Relaxed point defects in In2Se3 (P61)

Each is one defect in a periodic cell, named by the atoms that it adds and removes. Nearby atoms may have rearranged, and its site needn't be the most stable one. Unless it was free, the lattice is the bulk crystal's, which may come from another functional.

One interstitial In atom (In37Se54, charge +1), relaxed in r2SCAN+rVV10:
91
Lattice="10.7861 6.2273 0 0 12.4547 0 0 0 19.3515" pbc="T T T"
Se 2.119 8.323 0.094
Se 9.314 8.235 0.195
Se 5.721 14.549 0.34
In 6.396 5.14 1.751
Se 5.094 7.782 2.436
In 6.095 10.198 2.449
In 9.706 16.494 2.503
Se 1.502 1.599 2.633
In 2.387 4.021 2.569
Se 8.687 14.132 2.705
In 2.528 8.074 2.972
In 9.767 8.15 3.097
Se 1.422 10.474 3.1
Se 8.568 10.492 3.124
In 6.118 14.251 3.223
Se 0.983 6.014 3.346
Se 4.689 12.088 3.476
Se 4.721 3.999 3.672
Se 8.449 5.977 3.663
In 1.327 10.306 5.742
Se 2.951 8.281 5.778
In 8.497 10.379 5.776
Se 10.127 8.386 5.92
Se 6.56 14.398 6.015
In 1.395 6.239 6.236
Se 5.983 6.379 6.296
Se 2.347 12.632 6.313
Se 9.531 12.709 6.286
In 4.985 12.355 6.358
In 8.655 6.305 6.494
Se 2.387 3.855 6.599
In 4.993 3.951 6.561
Se 6.143 10.057 6.73
Se 9.743 16.39 6.736
In 5.949 6.473 8.933
In 9.587 12.614 8.926
Se 1.355 6.71 9.047
In 2.372 12.534 8.953
Se 4.913 12.901 9.145
Se 8.512 6.726 9.211
Se 4.994 4.111 9.443
In 2.349 4.319 9.355
Se 0.874 2.116 9.547
Se 4.439 8.474 9.545
In 6.039 10.598 9.576
Se 8.099 14.652 9.572
In 9.615 16.825 9.562
Se 1.406 10.366 9.916
Se 8.626 10.437 9.913
In 1.118 2.148 12.153
Se 2.062 4.565 12.174
In 4.603 8.4 12.176
In 8.283 14.636 12.192
Se 5.638 10.757 12.366
Se 9.219 17.03 12.351
Se 5.75 14.404 12.745
Se 6.072 6.361 12.818
Se 2.108 8.136 12.779
Se 9.405 8.201 12.805
In 1.003 10.554 12.751
In 8.216 10.561 12.765
In 4.513 4.26 12.863
Se 2.508 12.664 13.106
Se 9.666 12.697 13.137
In 2.2 8.298 15.409
In 9.547 8.375 15.42
In 5.859 14.565 15.388
Se 4.284 4.177 15.537
In 5.851 6.342 15.609
Se 7.888 10.344 15.585
Se 0.65 10.356 15.56
Se 8.514 6.014 15.802
Se 1.225 5.964 15.991
Se 4.855 12.26 16.014
In 2.199 12.422 15.957
In 9.357 12.461 15.993
Se 4.643 8.646 16.094
Se 1.133 2.321 16.365
Se 8.212 14.777 16.389
Se 5.792 5.908 18.329
In 8.404 6.107 18.416
In 1.183 6.072 18.631
In 4.75 12.401 18.649
Se 2.217 11.967 18.771
Se 9.409 11.994 18.796
In 4.674 8.206 18.919
In 1.129 1.844 19.191
Se 6.238 10.312 19.178
In 8.293 14.309 19.246
Se 9.797 16.503 19.224
Se 2.676 4.038 19.302

One interstitial In atom (In37Se54, charge +2, atomic moments summing to 0.6 μB), loosely relaxed in r2SCAN+rVV10:
91
Lattice="10.7861 6.2273 0 0 12.4547 0 0 0 19.3515" pbc="T T T"
Se 2.114 8.31 0.132
Se 9.328 8.269 0.146
Se 5.738 14.554 0.313
In 6.191 5.497 1.951
In 6.134 10.315 2.434
In 2.342 4.033 2.53
Se 5.039 7.924 2.529
In 9.712 16.435 2.475
Se 1.488 1.605 2.603
Se 8.689 14.088 2.673
In 2.439 8.093 3.01
In 9.73 8.142 2.984
Se 1.396 10.512 3.114
Se 8.601 10.513 3.113
In 6.129 14.276 3.167
Se 0.95 6.002 3.365
Se 8.389 5.937 3.533
Se 4.671 12.142 3.457
Se 4.711 4.028 3.611
Se 2.907 8.288 5.786
Se 10.097 8.299 5.818
In 1.308 10.334 5.767
In 8.506 10.34 5.768
Se 6.558 14.418 5.969
In 1.389 6.223 6.266
Se 5.973 6.377 6.273
Se 2.357 12.644 6.315
Se 9.526 12.669 6.304
In 4.998 12.365 6.354
In 8.616 6.3 6.542
Se 2.415 3.844 6.568
In 5.017 3.944 6.628
Se 6.14 10.055 6.705
Se 9.703 16.392 6.697
In 5.941 6.485 8.925
In 9.589 12.593 8.944
In 2.382 12.537 8.956
Se 1.362 6.682 9.064
Se 4.927 12.902 9.133
Se 8.504 6.723 9.228
Se 5.013 4.109 9.439
In 2.363 4.297 9.36
Se 0.873 2.118 9.535
Se 4.431 8.477 9.541
In 6.043 10.594 9.565
Se 8.105 14.642 9.57
In 9.615 16.816 9.561
Se 1.407 10.356 9.893
Se 8.624 10.408 9.903
In 1.107 2.138 12.149
Se 2.062 4.552 12.193
In 4.617 8.398 12.169
In 8.279 14.629 12.194
Se 5.635 10.757 12.36
Se 9.233 17.016 12.352
In 1.018 10.543 12.74
In 8.213 10.545 12.748
Se 6.067 6.346 12.839
Se 2.13 8.132 12.792
Se 9.395 8.176 12.803
Se 5.741 14.423 12.76
In 4.484 4.261 12.956
Se 2.52 12.659 13.08
Se 9.67 12.678 13.115
In 2.231 8.3 15.418
In 9.541 8.363 15.414
In 5.896 14.541 15.394
Se 4.335 4.172 15.646
In 5.886 6.308 15.598
Se 7.888 10.335 15.571
Se 0.683 10.36 15.56
Se 8.509 5.988 15.845
In 2.219 12.438 15.923
Se 1.254 5.965 15.982
Se 4.869 12.247 16.01
In 9.384 12.437 15.957
Se 4.682 8.563 16.191
Se 1.136 2.329 16.336
Se 8.254 14.76 16.362
In 8.468 6.088 18.45
Se 5.854 5.874 18.587
In 1.175 6.076 18.614
In 4.745 12.405 18.642
Se 2.216 11.976 18.751
Se 9.414 11.956 18.77
In 4.669 8.222 18.975
In 1.155 1.861 19.156
Se 6.248 10.324 19.171
In 8.299 14.267 19.192
Se 9.818 16.456 19.211
Se 2.686 4.058 19.279

Se in place of one In atom (In35Se55, charge +3), loosely relaxed in r2SCAN+rVV10:
90
Lattice="10.7861 6.2273 0 0 12.4547 0 0 0 19.3515" pbc="T T T"
Se 2.555 3.729 0.157
Se 9.184 8.156 0.241
Se 2.181 8.29 0.314
Se 5.837 14.569 0.251
In 9.479 16.505 2.448
In 6.054 10.461 2.472
Se 2.77 3.832 2.573
Se 5.312 7.985 2.57
Se 8.877 14.025 2.633
Se 1.112 0.995 2.766
In 2.789 7.819 2.858
Se 5.246 4.588 2.973
In 9.252 7.892 3.018
Se 1.161 11.069 3.034
In 6.296 14.402 3.045
Se 1.349 5.605 3.145
Se 8.582 10.464 3.097
Se 4.659 12.383 3.421
Se 7.839 5.674 3.547
Se 2.562 8.465 5.412
In 4.935 4.287 5.719
Se 9.924 8.206 5.727
In 8.453 10.355 5.729
In 1.139 10.676 5.698
Se 6.504 14.689 5.796
Se 9.547 12.672 6.241
In 5.018 12.569 6.309
In 1.386 6.287 6.395
Se 5.843 6.605 6.412
Se 2.366 12.825 6.362
Se 2.511 3.969 6.461
In 8.452 6.286 6.617
Se 6.075 10.218 6.664
Se 9.649 16.439 6.724
In 9.613 12.618 8.914
In 2.457 12.64 9.01
In 5.907 6.426 9.081
Se 1.414 6.756 9.054
Se 5.007 12.999 9.096
Se 8.48 6.747 9.276
Se 0.947 2.244 9.551
In 2.448 4.41 9.587
Se 4.494 8.526 9.609
In 6.083 10.663 9.561
Se 8.191 14.675 9.596
In 9.653 16.883 9.663
Se 5.026 4.143 9.81
Se 8.674 10.429 9.865
Se 1.457 10.457 9.913
In 1.155 2.211 12.192
In 4.714 8.46 12.243
In 8.394 14.59 12.235
Se 2.113 4.608 12.344
Se 5.725 10.832 12.362
Se 9.281 17.009 12.422
In 4.688 4.3 12.702
In 8.283 10.54 12.776
In 1.07 10.581 12.794
Se 5.867 14.381 12.774
Se 2.209 8.189 12.851
Se 9.463 8.172 12.867
Se 6.138 6.459 13.021
Se 9.813 12.631 13.117
Se 2.55 12.717 13.134
In 5.966 14.549 15.39
Se 4.331 4.091 15.521
In 2.294 8.331 15.474
In 9.518 8.318 15.498
Se 7.928 10.343 15.603
Se 0.718 10.379 15.608
In 5.785 6.229 15.832
In 2.28 12.437 15.947
In 9.504 12.38 15.948
Se 8.434 5.985 15.965
Se 4.917 12.252 16.009
Se 1.383 5.971 16.155
Se 4.714 8.576 16.311
Se 8.359 14.701 16.342
Se 1.1 2.265 16.563
In 8.208 5.986 18.565
In 4.828 12.408 18.624
Se 5.658 5.733 18.705
In 1.196 6.031 18.795
Se 2.336 11.805 18.801
Se 9.458 11.88 18.816
In 4.83 8.163 19.086
In 8.393 14.237 19.116
Se 6.309 10.353 19.217
Se 9.799 16.496 19.221
In 0.958 1.48 19.254

Se in place of one In atom (In35Se55, charge +1), relaxed in r2SCAN+rVV10:
90
Lattice="10.7861 6.2273 0 0 12.4547 0 0 0 19.3515" pbc="T T T"
Se 2.174 8.274 0.234
Se 5.747 14.531 0.202
Se 9.269 8.275 0.273
In 6.087 10.336 2.49
In 2.429 4.1 2.562
In 9.681 16.352 2.568
Se 1.299 1.701 2.747
Se 5.187 7.924 2.651
Se 8.67 13.972 2.662
Se 8.665 10.667 3.031
Se 4.945 4.273 3.148
In 2.621 8.162 3.089
Se 9.643 8.158 3.059
Se 1.386 10.508 3.138
In 6.121 14.353 3.059
Se 8.252 5.864 3.382
Se 4.635 12.242 3.423
Se 1.087 6.071 3.458
Se 9.99 8.315 5.663
In 8.491 10.487 5.674
In 4.88 4.121 5.787
In 1.34 10.382 5.772
Se 2.948 8.361 5.9
Se 6.497 14.566 5.873
In 8.528 6.145 6.22
In 1.424 6.29 6.332
Se 5.903 6.458 6.29
In 4.99 12.483 6.314
Se 2.339 12.71 6.338
Se 9.554 12.735 6.343
Se 6.144 10.161 6.622
Se 9.735 16.338 6.648
Se 2.483 3.931 6.671
In 6.029 6.378 8.933
Se 8.599 6.713 8.986
In 2.428 12.587 8.98
In 9.61 12.598 8.986
Se 1.377 6.719 9.119
Se 4.984 12.929 9.095
In 2.471 4.389 9.54
In 6.069 10.607 9.541
In 9.663 16.838 9.521
Se 0.968 2.199 9.589
Se 4.567 8.429 9.572
Se 8.143 14.663 9.578
Se 5.062 4.19 9.871
Se 1.458 10.393 9.882
Se 8.651 10.387 9.868
In 1.129 2.181 12.224
In 4.743 8.402 12.213
In 8.324 14.641 12.21
Se 2.091 4.572 12.341
Se 5.681 10.803 12.335
Se 9.271 17.042 12.324
In 8.248 10.553 12.737
In 4.656 4.322 12.75
Se 2.23 8.183 12.816
Se 9.401 8.167 12.815
In 1.048 10.554 12.752
Se 5.813 14.394 12.802
Se 6.139 6.44 13.118
Se 2.522 12.677 13.127
Se 9.739 12.674 13.076
In 2.309 8.314 15.445
In 9.433 8.305 15.442
In 5.879 14.517 15.432
Se 7.877 10.361 15.55
Se 4.298 4.103 15.57
Se 0.691 10.33 15.58
In 9.432 12.42 15.922
Se 1.299 5.98 16.006
In 5.808 6.187 15.974
Se 4.821 12.212 16.021
In 2.178 12.427 15.974
Se 8.456 5.984 16.079
Se 4.701 8.522 16.348
Se 8.273 14.724 16.339
Se 1.036 2.3 16.37
In 1.202 6.095 18.638
In 4.736 12.355 18.649
In 8.327 6.021 18.729
Se 9.446 11.937 18.747
Se 5.776 5.731 18.806
Se 2.185 12.002 18.84
In 1.062 1.862 19.143
In 4.751 8.093 19.18
Se 6.232 10.302 19.225
In 8.314 14.245 19.154
Se 2.616 3.987 19.302
Se 9.826 16.421 19.288

Se in place of one In atom (In35Se55, charge +2, atomic moments summing to 0.6 μB), loosely relaxed in r2SCAN+rVV10:
90
Lattice="10.7861 6.2273 0 0 12.4547 0 0 0 19.3515" pbc="T T T"
Se 2.491 3.822 0.144
Se 9.272 8.196 0.258
Se 2.141 8.288 0.307
Se 5.809 14.517 0.271
In 6.065 10.33 2.512
In 9.558 16.597 2.471
Se 2.41 3.863 2.564
Se 5.242 7.872 2.585
Se 8.893 14.114 2.657
Se 1.359 1.164 2.757
In 2.694 7.828 2.881
Se 1.265 11.063 2.974
Se 5.19 4.373 3.062
Se 1.079 5.717 3.144
In 9.537 7.994 3.091
Se 8.584 10.469 3.135
In 6.306 14.377 3.124
Se 8.01 5.899 3.478
Se 4.734 12.299 3.461
Se 2.607 8.455 5.455
In 1.168 10.669 5.597
In 4.939 4.22 5.705
In 8.487 10.348 5.768
Se 10.04 8.274 5.85
Se 6.529 14.631 5.904
In 5.036 12.521 6.332
Se 9.536 12.69 6.266
In 1.375 6.319 6.412
In 8.472 6.274 6.412
Se 5.842 6.56 6.372
Se 2.391 12.8 6.364
Se 2.506 3.999 6.531
Se 6.105 10.174 6.696
Se 9.688 16.438 6.663
In 9.603 12.623 8.932
In 5.956 6.402 9.021
In 2.442 12.605 9
Se 1.399 6.751 9.084
Se 4.992 12.959 9.126
Se 8.515 6.738 9.156
In 2.467 4.386 9.503
Se 0.956 2.22 9.557
Se 4.515 8.48 9.605
In 6.08 10.63 9.565
Se 8.168 14.683 9.578
In 9.648 16.883 9.592
Se 5.044 4.149 9.827
Se 1.445 10.422 9.902
Se 8.674 10.426 9.882
In 1.166 2.211 12.192
In 4.715 8.435 12.237
In 8.366 14.618 12.219
Se 2.104 4.61 12.31
Se 5.715 10.812 12.365
Se 9.266 17.033 12.376
In 4.669 4.311 12.699
Se 2.203 8.185 12.84
In 8.279 10.545 12.769
In 1.052 10.578 12.766
Se 5.847 14.391 12.784
Se 9.464 8.178 12.851
Se 6.135 6.453 13.055
Se 2.551 12.698 13.115
Se 9.777 12.66 13.119
In 5.933 14.552 15.406
Se 4.302 4.101 15.525
In 2.265 8.319 15.462
In 9.526 8.322 15.481
Se 7.918 10.337 15.593
Se 0.702 10.376 15.583
In 5.785 6.22 15.87
In 2.281 12.421 15.935
Se 8.436 6.007 15.986
Se 4.922 12.229 16.004
In 9.44 12.412 15.953
Se 1.317 5.973 16.136
Se 4.671 8.55 16.341
Se 8.321 14.736 16.347
Se 1.119 2.259 16.493
In 8.247 6.046 18.599
In 4.849 12.353 18.631
Se 5.701 5.708 18.713
In 1.12 6.062 18.769
Se 2.333 11.814 18.774
Se 9.385 11.922 18.814
In 4.787 8.103 19.125
In 1.018 1.533 19.217
Se 6.293 10.273 19.243
In 8.366 14.293 19.165
Se 9.805 16.519 19.218

In in place of one Se atom (In37Se53, charge +1), relaxed in r2SCAN+rVV10:
90
Lattice="10.7861 6.2273 0 0 12.4547 0 0 0 19.3515" pbc="T T T"
Se 6.255 10.325 0.01
Se 2.038 8.017 0.142
Se 9.456 8.3 0.219
Se 5.633 14.648 0.223
In 2.536 4.009 2.544
In 9.595 16.485 2.476
Se 5.024 7.887 2.595
In 5.986 10.274 2.642
Se 1.542 1.623 2.73
Se 8.698 14.084 2.741
In 2.423 8.086 2.941
In 9.776 8.138 3.148
Se 1.332 10.495 3.059
Se 8.532 10.489 3.107
In 6.14 14.397 3.08
Se 5.014 4.332 3.199
Se 1.03 5.911 3.396
Se 8.255 6.039 3.405
Se 4.607 12.294 3.409
In 1.265 10.356 5.686
In 4.891 4.151 5.821
Se 2.857 8.321 5.788
In 8.467 10.424 5.76
Se 10.046 8.382 5.93
Se 6.47 14.566 5.928
In 1.37 6.238 6.24
Se 9.503 12.755 6.246
In 8.541 6.265 6.27
Se 5.896 6.5 6.335
In 4.905 12.519 6.255
Se 2.257 12.684 6.329
Se 6.035 10.177 6.572
Se 2.486 3.918 6.692
Se 9.683 16.41 6.672
In 9.579 12.691 8.867
In 5.991 6.387 8.967
In 2.352 12.56 8.962
Se 1.339 6.727 9.076
Se 8.538 6.725 9.117
Se 4.904 12.938 9.104
In 5.969 10.606 9.401
In 2.417 4.391 9.52
Se 8.068 14.693 9.524
In 9.632 16.855 9.519
Se 0.925 2.184 9.647
Se 4.508 8.436 9.624
Se 8.61 10.361 9.559
Se 5.009 4.199 9.884
Se 1.417 10.37 9.918
In 8.233 14.683 12.145
In 4.809 8.448 12.25
In 8.383 10.509 12.198
In 1.203 2.183 12.264
Se 2.095 4.6 12.346
Se 5.84 10.823 12.378
Se 9.265 17.029 12.351
In 4.668 4.371 12.743
In 1.051 10.531 12.781
Se 9.777 12.655 12.758
Se 5.757 14.393 12.775
Se 2.315 8.199 12.918
Se 9.464 8.304 12.989
Se 6.196 6.466 13.101
Se 2.561 12.643 13.126
In 9.556 12.684 15.394
In 5.924 14.555 15.407
Se 4.359 4.166 15.55
In 2.332 8.335 15.568
In 9.596 8.513 15.628
Se 0.718 10.36 15.598
In 5.881 6.248 15.959
Se 8.548 6.157 16.006
In 2.273 12.414 15.986
Se 1.243 6.018 16.059
Se 4.929 12.243 16.065
Se 8.196 10.621 16.239
Se 8.351 14.81 16.201
Se 1.243 2.316 16.414
Se 4.748 8.576 16.422
In 8.434 6.082 18.639
In 4.784 12.406 18.702
In 0.983 5.657 18.784
Se 5.888 5.739 18.758
In 8.966 11.368 18.79
Se 2.265 11.85 18.804
In 4.657 7.987 19.185
In 8.184 14.09 19.214
Se 9.739 16.368 19.217
In 1.288 1.76 19.273
Se 2.857 3.885 19.282

In in place of one Se atom (In37Se53, charge +3), relaxed in r2SCAN+rVV10:
90
Lattice="10.7861 6.2273 0 0 12.4547 0 0 0 19.3515" pbc="T T T"
Se 6.362 10.407 0.041
Se 1.892 8.141 0.213
Se 5.505 14.707 0.152
Se 9.502 8.281 0.311
Se 8.65 14.096 2.342
In 2.524 4.064 2.549
Se 5.006 7.939 2.498
In 9.644 16.554 2.506
Se 1.609 1.641 2.704
In 6.072 10.291 2.691
In 2.432 8.108 3.048
Se 5.031 4.355 3.135
Se 1.348 10.509 3.119
In 6.106 14.395 3.076
Se 8.616 10.447 3.159
Se 1.03 5.944 3.435
In 9.899 8.119 3.378
Se 4.611 12.28 3.362
Se 8.295 6.067 3.465
In 4.938 4.176 5.773
Se 2.908 8.332 5.827
In 1.3 10.363 5.764
In 8.512 10.451 5.816
Se 6.531 14.573 5.831
Se 10.098 8.398 6.064
In 4.944 12.531 6.249
Se 9.553 12.789 6.221
In 1.421 6.239 6.291
Se 5.935 6.51 6.343
Se 2.296 12.701 6.32
In 8.573 6.276 6.377
Se 6.055 10.178 6.518
Se 2.55 3.918 6.677
Se 9.704 16.41 6.705
In 9.592 12.7 8.847
In 5.983 6.364 8.982
In 2.397 12.558 8.957
Se 1.353 6.707 9.1
Se 4.951 12.944 9.074
Se 8.528 6.715 9.182
In 5.974 10.592 9.378
In 2.437 4.37 9.529
Se 8.624 10.361 9.508
Se 8.076 14.688 9.523
In 9.65 16.85 9.549
Se 0.95 2.169 9.619
Se 4.496 8.427 9.595
Se 5.025 4.167 9.905
Se 1.442 10.364 9.909
In 8.392 10.453 12.137
In 8.26 14.649 12.125
In 1.24 2.134 12.227
In 4.774 8.441 12.215
Se 5.852 10.799 12.337
Se 2.092 4.558 12.367
Se 9.275 16.993 12.379
In 4.666 4.344 12.736
In 1.062 10.501 12.755
Se 9.765 12.602 12.81
Se 5.808 14.39 12.849
Se 2.294 8.163 12.944
Se 9.471 8.213 12.862
Se 6.147 6.47 13.13
Se 2.589 12.594 13.118
In 9.518 12.49 15.41
In 9.619 8.363 15.461
In 5.878 14.553 15.47
Se 4.31 4.142 15.579
In 2.257 8.343 15.581
Se 0.66 10.359 15.613
In 5.798 6.255 15.924
Se 8.466 6.083 15.964
Se 4.949 12.188 16.005
In 2.28 12.368 15.952
Se 1.2 5.994 16.137
Se 8.162 10.412 16.171
Se 1.214 2.253 16.392
Se 4.663 8.577 16.509
Se 8.326 14.581 16.453
In 8.325 6.26 18.554
In 4.846 12.4 18.617
Se 5.837 5.725 18.751
In 0.783 5.914 18.797
In 8.99 10.775 18.754
Se 2.332 11.875 18.807
In 1.333 1.777 19.236
In 4.517 7.933 19.174
In 8.042 14.793 19.155
Se 9.83 16.691 19.213
Se 2.604 4.09 19.26

In in place of one Se atom (In37Se53, charge -1), relaxed in r2SCAN+rVV10:
90
Lattice="10.7861 6.2273 0 0 12.4547 0 0 0 19.3515" pbc="T T T"
Se 6.215 10.386 0.012
Se 2.238 8.3 0.207
Se 5.781 14.659 0.207
Se 9.425 8.222 0.329
In 9.634 16.473 2.433
In 2.583 4.085 2.481
Se 5.156 7.922 2.726
In 6.064 10.314 2.653
Se 1.587 1.71 2.762
Se 8.757 14.096 2.845
In 2.549 8.206 2.938
In 6.193 14.427 2.969
Se 1.347 10.567 3.113
Se 5.056 4.362 3.172
In 9.81 8.133 3.185
Se 8.607 10.514 3.155
Se 1.132 6.025 3.412
Se 4.665 12.327 3.413
Se 8.313 6.014 3.459
In 1.274 10.383 5.716
In 4.895 4.159 5.781
In 8.485 10.416 5.792
Se 2.882 8.372 5.852
Se 6.487 14.602 5.916
Se 10.055 8.364 5.975
In 1.383 6.287 6.248
In 4.95 12.544 6.246
In 8.55 6.244 6.29
Se 5.908 6.496 6.35
Se 2.295 12.702 6.339
Se 9.508 12.741 6.316
Se 6.053 10.192 6.6
Se 2.493 3.955 6.669
Se 9.712 16.405 6.727
In 5.987 6.354 8.978
In 2.399 12.552 8.964
In 9.564 12.633 8.951
Se 1.333 6.714 9.101
Se 8.531 6.706 9.136
Se 4.94 12.93 9.09
In 2.424 4.385 9.502
In 5.972 10.577 9.455
Se 8.087 14.696 9.545
Se 0.951 2.177 9.576
Se 4.479 8.388 9.587
In 9.647 16.847 9.561
Se 8.581 10.359 9.711
Se 5.004 4.165 9.882
Se 1.438 10.385 9.956
In 1.18 2.131 12.195
In 4.685 8.386 12.226
In 8.241 14.654 12.186
Se 2.066 4.549 12.35
Se 5.661 10.777 12.273
Se 9.264 17.007 12.373
In 8.249 10.46 12.512
Se 9.441 8.092 12.725
Se 9.804 12.628 12.655
Se 5.737 14.35 12.746
In 4.636 4.318 12.762
In 1.043 10.511 12.849
Se 2.211 8.137 12.958
Se 6.119 6.441 13.099
Se 2.549 12.633 13.134
In 9.552 8.363 15.337
Se 8.012 10.481 15.337
In 9.563 12.62 15.312
In 5.92 14.515 15.386
Se 4.331 4.112 15.559
In 2.269 8.272 15.637
Se 0.731 10.379 15.636
Se 8.473 6.088 16.002
In 5.815 6.212 16.011
In 2.243 12.464 16.024
Se 8.368 14.791 15.996
Se 4.892 12.239 16.095
Se 1.107 2.332 16.346
Se 1.1 6.084 16.356
Se 4.725 8.553 16.369
In 9.002 10.965 18.286
In 8.447 6.047 18.647
In 4.76 12.498 18.742
Se 5.885 5.784 18.808
Se 2.234 11.999 18.834
Se 2.708 4.055 19.239
In 4.777 8.091 19.238
In 8.451 13.85 19.183
Se 9.794 16.398 19.196
In 1.257 1.902 19.3
In 0.67 6.023 19.339

In in place of one Se atom (In37Se53, charge -3), relaxed in r2SCAN+rVV10:
90
Lattice="10.7861 6.2273 0 0 12.4547 0 0 0 19.3515" pbc="T T T"
Se 9.3 8.311 0.173
Se 5.63 14.511 0.157
Se 2.067 8.253 0.276
In 2.653 4.114 1.992
In 6.067 10.329 2.541
In 9.621 16.523 2.579
Se 1.531 1.706 2.741
Se 5.085 7.959 2.733
Se 8.717 14.115 2.769
In 9.78 8.152 2.956
In 2.476 8.131 3.055
Se 8.574 10.537 3.137
Se 5.122 4.317 3.236
Se 1.351 10.538 3.177
In 6.185 14.418 3.211
Se 8.224 6.076 3.393
Se 4.665 12.295 3.444
Se 1.258 5.915 3.558
In 4.887 4.143 5.797
In 1.268 10.395 5.804
In 8.488 10.383 5.757
Se 10.074 8.362 5.906
Se 2.88 8.401 5.965
Se 6.464 14.539 6.012
In 8.525 6.309 6.223
In 1.436 6.226 6.264
In 4.913 12.475 6.312
Se 9.547 12.686 6.335
Se 5.872 6.507 6.364
Se 2.267 12.733 6.384
Se 9.618 16.415 6.617
Se 6.098 10.175 6.691
Se 2.541 3.899 6.801
In 6.006 6.412 8.984
In 2.339 12.613 9.042
In 9.627 12.571 8.951
Se 1.381 6.677 9.13
Se 8.56 6.718 9.078
Se 4.903 12.935 9.139
In 6.056 10.646 9.544
In 9.587 16.814 9.456
In 2.44 4.335 9.607
Se 4.555 8.464 9.644
Se 8.121 14.603 9.564
Se 0.959 2.178 9.837
Se 1.386 10.326 9.764
Se 5.068 4.216 9.928
Se 8.634 10.388 9.863
In 8.361 14.584 12.193
In 4.76 8.473 12.283
Se 9.252 17.012 12.271
Se 2.14 4.601 12.379
Se 5.739 10.856 12.365
In 1.041 10.503 12.632
In 1.191 2.195 12.653
In 4.73 4.349 12.735
Se 9.356 8.138 12.728
Se 2.244 8.152 12.77
In 8.306 10.563 12.763
Se 5.844 14.367 12.774
Se 2.652 12.514 12.901
Se 9.781 12.67 13.108
Se 6.155 6.522 13.184
In 9.418 8.229 15.374
In 2.179 8.291 15.423
Se 0.63 10.362 15.421
In 5.975 14.498 15.398
Se 4.366 4.091 15.522
Se 1.17 2.301 15.634
Se 7.93 10.333 15.571
In 2.254 12.375 15.844
Se 1.266 5.992 16.031
In 5.756 6.28 16.015
Se 4.915 12.209 15.97
Se 8.4 5.966 16.088
In 9.457 12.378 16.181
Se 8.339 14.738 16.303
Se 4.567 8.576 16.366
In 3.344 3.684 18.453
Se 2.15 11.77 18.536
In 4.667 12.273 18.618
Se 5.725 5.815 18.813
In 8.305 6.122 18.758
In 1.383 5.737 18.883
Se 9.479 12.02 18.884
In 8.255 14.253 19.248
In 1.297 1.839 19.286
In 4.621 8.152 19.275
Se 6.212 10.276 19.257
Se 9.743 16.478 19.302

In in place of one Se atom (In37Se53, charge +2, atomic moments summing to 0.6 μB), relaxed in r2SCAN+rVV10:
90
Lattice="10.7861 6.2273 0 0 12.4547 0 0 0 19.3515" pbc="T T T"
Se 6.252 10.37 0.031
Se 1.972 8.12 0.168
Se 9.436 8.359 0.235
Se 5.672 14.656 0.197
In 2.546 4.038 2.541
In 9.617 16.526 2.489
Se 5.008 7.911 2.56
Se 8.71 14.088 2.641
Se 1.56 1.646 2.693
In 6.003 10.285 2.68
In 2.422 8.109 3.006
Se 1.342 10.515 3.088
Se 8.553 10.487 3.125
In 6.14 14.399 3.066
Se 5.035 4.347 3.162
In 9.83 8.156 3.261
Se 1.039 5.928 3.401
Se 8.282 6.071 3.428
Se 4.602 12.306 3.389
In 1.283 10.368 5.721
In 4.923 4.173 5.791
Se 2.878 8.33 5.813
In 8.48 10.463 5.781
Se 6.503 14.578 5.883
Se 10.066 8.416 5.988
In 4.921 12.541 6.248
Se 9.536 12.788 6.231
In 1.399 6.241 6.272
In 8.561 6.29 6.323
Se 5.92 6.514 6.339
Se 2.273 12.7 6.327
Se 6.037 10.191 6.536
Se 2.528 3.924 6.683
Se 9.694 16.428 6.685
In 9.589 12.691 8.856
In 5.991 6.374 8.975
In 2.377 12.554 8.961
Se 1.349 6.707 9.094
Se 4.928 12.94 9.092
Se 8.537 6.721 9.154
In 5.969 10.598 9.388
In 2.433 4.371 9.528
Se 8.615 10.356 9.52
Se 8.071 14.686 9.51
In 9.64 16.85 9.534
Se 0.939 2.171 9.634
Se 4.502 8.428 9.606
Se 5.024 4.182 9.897
Se 1.428 10.364 9.914
In 8.244 14.647 12.12
In 1.219 2.145 12.248
In 4.787 8.433 12.23
In 8.394 10.46 12.154
Se 2.098 4.563 12.361
Se 5.853 10.797 12.353
Se 9.265 16.993 12.365
In 4.671 4.346 12.747
In 1.053 10.504 12.769
Se 9.778 12.612 12.761
Se 5.785 14.378 12.821
Se 2.298 8.168 12.924
Se 9.464 8.241 12.93
Se 6.169 6.461 13.121
Se 2.572 12.605 13.124
In 9.524 12.582 15.373
In 5.913 14.541 15.449
Se 4.348 4.144 15.566
In 2.294 8.334 15.565
In 9.588 8.443 15.55
Se 0.682 10.348 15.603
Se 8.506 6.119 16
In 5.843 6.249 15.95
In 2.262 12.386 15.973
Se 1.217 5.995 16.076
Se 4.923 12.218 16.061
Se 8.164 10.528 16.207
Se 8.354 14.681 16.331
Se 1.218 2.287 16.386
Se 4.703 8.574 16.451
In 8.373 6.155 18.621
In 4.772 12.432 18.685
Se 5.846 5.744 18.767
In 0.957 5.823 18.763
In 8.928 11.119 18.792
Se 2.257 11.89 18.809
In 1.264 1.804 19.231
In 4.604 7.99 19.177
In 8.238 14.204 19.2
Se 9.754 16.484 19.225
Se 2.756 3.985 19.259
